Relaxed surfaces of Al2SnTe (I-42d)

Miller indices refer to the conventional cell with roughly a = 6.1 Å, c = 12.3 Å. A slab's termination, or an adsorbate's site, needn't be the most stable one. Unless it was free, the lattice is the bulk crystal's, which may come from another functional.

A (110) slab (12 Al, 6 Sn and 6 Te atoms), relaxed in r2SCAN+rVV10:
24
Lattice="7.6197 0 0 -2.5611 7.1764 0 0 0 25.398" pbc="T T F"
Sn 2.762 3.562 6.674
Te 5.023 7.167 7.195
Al 0.56 2.545 7.775
Al 2.641 5.98 7.813
Al 3.583 2.722 9.101
Te 6.248 3.615 9.358
Sn 3.669 0.104 9.504
Al -1.359 6.36 9.471
Te 2.442 3.673 11.488
Sn 7.534 0.021 11.621
Al -0.116 2.67 11.648
Al 2.444 6.438 11.629
Al -1.397 6.259 13.75
Al 3.725 2.849 13.769
Sn 6.253 3.609 13.777
Te 3.722 0.085 13.91
Al -0.079 2.772 15.927
Sn 2.389 3.692 15.894
Te 7.529 0.027 16.04
Al 2.303 6.31 16.297
Al 3.921 2.392 17.585
Al -0.721 6.134 17.623
Te 6.304 3.579 18.203
Sn 1.482 7.151 18.724

A (102) slab (20 Al, 10 Sn and 10 Te atoms), relaxed in r2SCAN+rVV10:
40
Lattice="6.2085 0 0 0 17.5878 0 0 0 23.217" pbc="T T F"
Sn 3.328 6.595 6.631
Sn 3.275 11.039 6.668
Te 3.122 2.198 7.247
Te 3.094 15.436 7.225
Al 2.098 8.839 7.597
Al 2.043 4.632 7.83
Al 1.848 13.007 7.756
Al 1.804 17.584 7.995
Al 4.3 6.615 9.14
Al 4.455 11.016 9.075
Te 6.098 8.768 9.296
Te 6.077 4.422 9.443
Sn 6.018 13.14 9.391
Al 4.602 15.359 9.474
Sn 5.974 0.012 9.574
Al 4.521 2.192 9.597
Sn 3.009 6.598 11.452
Te 2.976 11.005 11.513
Al 1.539 4.404 11.608
Al 1.422 8.727 11.556
Al 1.285 13.198 11.608
Al 1.422 0.081 11.661
Te 2.976 15.391 11.704
Sn 3.009 2.209 11.765
Al 4.521 6.616 13.62
Sn 5.974 8.796 13.643
Al 4.602 11.037 13.743
Te 6.077 4.385 13.774
Sn 6.018 13.255 13.826
Te 6.098 0.04 13.921
Al 4.3 2.193 14.077
Al 4.455 15.379 14.142
Al 1.804 8.811 15.222
Al 2.043 4.175 15.387
Al 1.848 13.389 15.461
Al 2.098 17.556 15.62
Te 3.122 6.61 15.97
Te 3.094 10.96 15.992
Sn 3.275 15.357 16.549
Sn 3.328 2.213 16.586

A (100) slab (32 Al, 16 Sn and 16 Te atoms), relaxed in r2SCAN+rVV10:
64
Lattice="12.4169 0 0 0 12.456 0 0 0 26.6969" pbc="T T F"
Al 1.069 6.757 7.711
Al 8.243 8.812 7.711
Al 11.31 5.404 7.965
Al 10.42 10.165 7.965
Te 5.439 3.747 8.627
Te 3.873 11.823 8.627
Te 9.408 0.064 8.652
Te 12.321 3.05 8.652
Sn 8.918 6.375 8.657
Sn 0.395 9.195 8.657
Sn 3.343 5.911 8.873
Sn 5.969 9.659 8.873
Al 10.865 7.785 10.062
Al 4.656 1.557 10.161
Al 7.505 4.678 10.165
Al 1.808 10.892 10.165
Al 1.454 4.517 10.286
Al 4.656 7.785 10.273
Al 7.859 11.053 10.286
Al 10.865 1.557 10.369
Sn 9.203 3.202 11.652
Sn 0.11 12.368 11.652
Sn 6.245 0.136 11.769
Sn 3.068 2.978 11.769
Te 12.357 6.206 11.817
Te 9.373 9.364 11.817
Te 6.159 6.287 11.935
Te 3.154 9.283 11.935
Al 1.54 1.445 13.232
Al 7.773 1.669 13.232
Al 10.606 4.719 13.323
Al 11.124 10.851 13.323
Al 4.398 4.623 13.374
Al 4.915 10.947 13.374
Al 1.564 7.673 13.465
Al 7.749 7.897 13.465
Te 9.362 0.059 14.762
Te 12.367 3.055 14.762
Te 6.148 3.136 14.88
Sn 9.277 6.364 14.928
Sn 0.036 9.206 14.928
Te 3.164 12.434 14.88
Sn 2.995 6.14 15.045
Sn 6.318 9.43 15.045
Al 4.656 7.785 16.328
Al 10.865 1.557 16.424
Al 7.662 4.825 16.411
Al 1.651 10.745 16.411
Al 1.296 4.664 16.532
Al 10.865 7.785 16.536
Al 8.017 10.906 16.532
Al 4.656 1.557 16.635
Sn 9.552 3.431 17.824
Sn 12.178 12.139 17.824
Sn 6.603 0.147 18.04
Sn 2.709 2.967 18.04
Te 6.113 6.292 18.045
Te 3.2 9.278 18.045
Te 11.648 5.595 18.07
Te 10.082 9.975 18.07
Al 5.101 3.937 18.732
Al 4.211 11.632 18.732
Al 2.035 0.529 18.986
Al 7.278 2.585 18.986

A (211) slab (16 Al, 8 Sn and 8 Te atoms), relaxed in r2SCAN+rVV10 with the first 12 atoms held:
32
Lattice="7.6197 0 0 0.0318 11.6254 0 0 0 24.6931" pbc="T T F"
Te 1.281 2.494 10.528
Al 6.322 3.351 10.954
Te 0.032 9.968 11.205
Al 5.073 10.879 11.5
Sn 6.371 5.816 11.883
Al 3.875 6.62 12.133
Sn 5.09 1.665 12.56
Al 2.594 2.414 12.943
Te 3.842 9.139 13.238
Al 1.263 9.996 13.664
Te 2.561 4.987 13.915
Al 7.602 5.899 14.21
Sn 7.559 11.01 6.888
Te 6.659 8.219 7.708
Al 5.487 0.606 8.112
Te 5.32 3.291 8.376
Al 4.24 8.439 8.683
Sn 3.612 10.879 9.247
Al 1.086 11.584 9.314
Al 3.085 4.159 9.471
Sn 2.566 6.704 9.773
Al 7.614 7.438 10.127
Sn 1.314 0.843 14.674
Al 6.428 1.663 14.876
Sn 7.473 8.376 15.246
Al 4.895 8.955 15.862
Te 6.603 4.114 15.976
Al 3.278 1.91 16.157
Al 3.958 4.59 16.317
Te 5.134 0.054 16.701
Al 1.854 7.785 16.824
Sn 4.121 7.013 17.787

A (101) slab (24 Al, 12 Sn and 12 Te atoms), relaxed in r2SCAN+rVV10 with the first 24 atoms held:
48
Lattice="7.6197 0 0 -2.5611 11.3398 0 0 0 31.6441" pbc="T T F"
Te 5.09 4.527 12.002
Te 0 10.197 12.002
Al 1.33 1.217 12.696
Al 3.859 6.887 12.696
Te 6.371 0.557 13.391
Te 1.281 6.227 13.391
Al 5.057 2.843 14.176
Al -0.033 8.513 14.176
Sn 2.561 2.257 14.78
Sn 5.09 7.926 14.78
Al 1.247 4.432 15.475
Al 3.777 10.101 15.475
Sn 6.371 3.956 16.169
Sn 1.281 9.626 16.169
Al 2.61 0.535 16.773
Al 5.14 6.205 16.773
Te 2.561 5.656 17.558
Te -2.529 11.326 17.558
Al 6.42 2.345 18.253
Al 1.33 8.015 18.253
Te 3.842 1.685 18.948
Te -1.249 7.355 18.948
Al 2.528 3.971 19.733
Al 5.057 9.641 19.733
Te -1.384 10.62 7.729
Al 1.211 10.334 8.255
Sn -0.457 6.452 8.748
Sn 5.123 1.136 9.004
Al 1.72 7.902 8.976
Al 0.107 1.244 9.066
Al -1.284 8.81 9.791
Al 3.804 2.933 10.301
Sn 3.795 8.413 10.563
Sn 1.239 2.944 10.657
Al 0.028 5.273 11.076
Al 2.621 10.741 11.183
Sn 0.06 3.455 20.317
Sn 2.544 9.018 20.425
Al -1.166 5.647 21.117
Al 3.829 0.034 21.183
Sn 3.886 5.166 21.654
Sn -1.307 10.859 21.774
Al 7.132 1.54 21.974
Al 2.559 7.354 22.601
Te 4.706 1.98 22.855
Te -0.013 6.74 23.287
Al -1.783 8.738 23.255
Te 3.771 8.348 24.689
